Relaxed structures: WV3Se8

In WV3Se8, a fraction x of the V atoms was replaced by Mo. Every composition used one cell of 12 atoms with 3 of these sites, and the atoms and the lattice relaxed.

WV3Se8 (Cm), spin-polarized, relaxed in rev-vdW-DF2 (VASP):
{"group": "Cm", "cell": {"a": 12.629, "b": 3.318, "c": 11.52, "beta": 98.72}, "sites": [["Se", "2a", 0.1263, 0, 0.3577], ["Se", "2a", 0.1268, 0.5, 0.1068], ["Se", "2a", 0.1313, 0.5, 0.6046], ["Se", "2a", 0.1327, 0, 0.86], ["Se", "2a", 0.3684, 0.5, 0.8152], ["Se", "2a", 0.3706, 0, 0.5611], ["Se", "2a", 0.3743, 0.5, 0.3163], ["Se", "2a", 0.3743, 0, 0.0648], ["V", "2a", 0.0001, 0, 0.9988], ["V", "2a", 0.0005, 0, 0.5076], ["V", "2a", 0.5, 0, 0.2521], ["W", "2a", 0.0006, 0.5, 0.7519]]}

WMo3Se8 (Cm), relaxed in rev-vdW-DF2 (VASP):
{"group": "Cm", "cell": {"a": 13.154, "b": 3.307, "c": 11.458, "beta": 98.35}, "sites": [["Mo", "2a", 0.0004, 0.5, 0.2526], ["Mo", "2a", 0.0004, 0, 0.003], ["Mo", "2a", 0.0005, 0, 0.5025], ["Se", "2a", 0.1292, 0, 0.3574], ["Se", "2a", 0.1293, 0.5, 0.1076], ["Se", "2a", 0.1294, 0, 0.8573], ["Se", "2a", 0.1297, 0.5, 0.6071], ["Se", "2a", 0.3715, 0, 0.564], ["Se", "2a", 0.3715, 0.5, 0.8143], ["Se", "2a", 0.3717, 0, 0.0647], ["Se", "2a", 0.3717, 0.5, 0.3146], ["W", "2a", 0.0004, 0.5, 0.7519]]}
